Relaxed surfaces of Ir7Re (Fm-3m)

Miller indices refer to the conventional cell with roughly a = 7.7 Å. A slab's termination, or an adsorbate's site, needn't be the most stable one. Unless it was free, the lattice is the bulk crystal's, which may come from another functional.

A (111) slab (21 Ir and 3 Re atoms), relaxed in r2SCAN with the first 8 atoms held:
24
Lattice="5.44 0 0 -2.72 4.7112 0 0 0 25.6243" pbc="T T F"
Re 0 0 11.702
Ir 2.72 0 11.702
Ir -1.36 2.356 11.702
Ir 1.36 2.356 11.702
Ir 0 1.57 13.923
Ir 2.72 1.57 13.923
Ir -1.36 3.926 13.923
Ir 1.36 3.926 13.923
Ir 0 1.583 7.309
Re 2.72 1.57 7.327
Ir -1.349 3.92 7.309
Ir 1.349 3.92 7.309
Ir 1.357 0.784 9.481
Ir 4.083 0.784 9.481
Ir 0 3.141 9.465
Ir 2.72 3.144 9.481
Ir 1.36 0.785 16.117
Ir 4.08 0.785 16.117
Ir 2.72 3.141 16.117
Re 0 3.141 16.241
Ir 0 0 18.339
Ir -1.332 2.372 18.305
Ir 1.332 2.372 18.305
Ir 0 4.679 18.305

A (110) slab (28 Ir and 4 Re atoms), relaxed in r2SCAN with the first 12 atoms held:
32
Lattice="5.44 0 0 0 7.6933 0 0 0 25.4" pbc="T T F"
Ir 1.36 1.923 11.34
Ir 4.08 1.923 11.34
Ir 1.36 5.77 11.34
Ir 4.08 5.77 11.34
Ir 0 0 12.7
Ir 2.72 0 12.7
Re 0 3.847 12.7
Ir 2.72 3.847 12.7
Ir 1.36 1.923 14.06
Ir 4.08 1.923 14.06
Ir 1.36 5.77 14.06
Ir 4.08 5.77 14.06
Ir 0 0 7.418
Ir 2.72 0 7.396
Ir 1.382 1.883 8.656
Ir 4.058 1.883 8.656
Ir 1.382 5.811 8.656
Ir 4.058 5.811 8.656
Re 2.72 0 9.887
Ir 0 3.847 9.946
Ir 2.72 3.847 9.859
Ir 0 0 10.057
Ir 0 3.847 15.399
Ir 2.72 3.847 15.371
Ir 0 0 15.504
Re 2.72 0 15.55
Ir 1.379 1.962 16.748
Ir 4.061 1.962 16.748
Ir 1.379 5.732 16.748
Ir 4.061 5.732 16.748
Re 0 3.847 17.951
Ir 2.72 3.847 17.992

A (331) slab (42 Ir and 6 Re atoms), relaxed in r2SCAN with the first 16 atoms held:
48
Lattice="5.44 0 0 2.72 11.8562 0 0 0 24.2273" pbc="T T F"
Ir 2.72 5.616 10.79
Ir 5.44 5.616 10.79
Ir 4.08 11.544 10.79
Ir 6.8 11.544 10.79
Re 2.72 1.872 11.672
Ir 5.44 1.872 11.672
Ir 4.08 7.8 11.672
Ir 6.8 7.8 11.672
Ir 1.36 4.056 12.555
Ir 4.08 4.056 12.555
Ir 2.72 9.984 12.555
Ir 5.44 9.984 12.555
Ir 1.36 0.312 13.437
Ir 4.08 0.312 13.437
Ir 2.72 6.24 13.437
Re 5.44 6.24 13.437
Ir 1.336 2.89 7.391
Ir 4.104 2.891 7.391
Ir 2.72 8.788 7.404
Ir 5.439 8.79 7.399
Re 5.44 4.9 8.224
Ir 2.72 4.968 8.202
Ir 4.067 10.889 8.191
Ir 6.812 10.889 8.191
Ir 5.44 1.194 8.869
Ir 4.083 7.124 8.946
Ir 6.797 7.124 8.946
Ir 2.72 1.223 9.026
Ir 1.361 3.426 9.947
Ir 4.08 3.426 9.947
Ir 5.439 9.347 9.943
Re 2.72 9.392 9.86
Ir 2.72 2.506 14.302
Ir 5.44 2.5 14.291
Ir 4.085 8.433 14.265
Ir 6.795 8.432 14.265
Ir 5.44 10.664 15.24
Ir 1.367 4.72 15.293
Ir 4.073 4.721 15.293
Re 2.721 10.63 15.361
Ir 1.341 0.969 16.039
Ir 4.1 0.969 16.038
Ir 5.44 6.885 15.986
Ir 2.721 6.917 16.059
Re 2.721 3.055 16.801
Ir 5.44 3.071 16.836
Ir 4.049 9.03 16.811
Ir 6.833 9.031 16.811

A (211) slab (49 Ir and 7 Re atoms), relaxed in r2SCAN with the first 20 atoms held:
56
Lattice="5.44 0 0 0 13.3252 0 0 0 25.5127" pbc="T T F"
Ir 0 0 11.186
Ir 2.72 0 11.186
Re 0 6.663 11.186
Ir 2.72 6.663 11.186
Ir 1.36 4.442 11.971
Ir 4.08 4.442 11.971
Ir 1.36 11.104 11.971
Ir 4.08 11.104 11.971
Ir 0 2.221 12.756
Re 2.72 2.221 12.756
Ir 0 8.883 12.756
Ir 2.72 8.883 12.756
Ir 1.36 0 13.542
Ir 4.08 0 13.542
Ir 1.36 6.663 13.542
Ir 4.08 6.663 13.542
Ir 0 4.442 14.327
Ir 2.72 4.442 14.327
Re 0 11.104 14.327
Ir 2.72 11.104 14.327
Ir 1.349 4.281 7.398
Ir 4.091 4.281 7.398
Ir 2.72 2.176 8.117
Re 0 2.268 8.135
Ir 0 8.821 8.179
Ir 2.72 8.971 8.192
Ir 1.332 6.673 8.85
Ir 4.108 6.673 8.85
Ir 1.358 13.291 8.892
Ir 4.082 13.291 8.892
Re 2.72 11.086 9.39
Ir 0 4.474 9.638
Ir 2.72 4.495 9.609
Ir 0 11.103 9.598
Ir 1.362 2.21 10.411
Ir 4.078 2.21 10.411
Ir 1.356 8.878 10.448
Ir 4.084 8.878 10.448
Ir 1.37 2.196 15.09
Ir 4.07 2.196 15.09
Ir 1.358 8.884 15.087
Ir 4.082 8.884 15.087
Ir 0 6.618 15.857
Ir 0 0.042 16.006
Ir 2.72 0.001 15.994
Re 2.72 6.678 15.977
Ir 1.325 11.128 16.587
Ir 4.115 11.128 16.587
Ir 1.339 4.431 16.719
Ir 4.101 4.431 16.719
Re 0 2.259 17.299
Ir 2.72 2.288 17.335
Ir 0 8.925 17.418
Ir 2.72 8.892 17.393
Ir 1.371 6.784 18.1
Ir 4.069 6.784 18.1
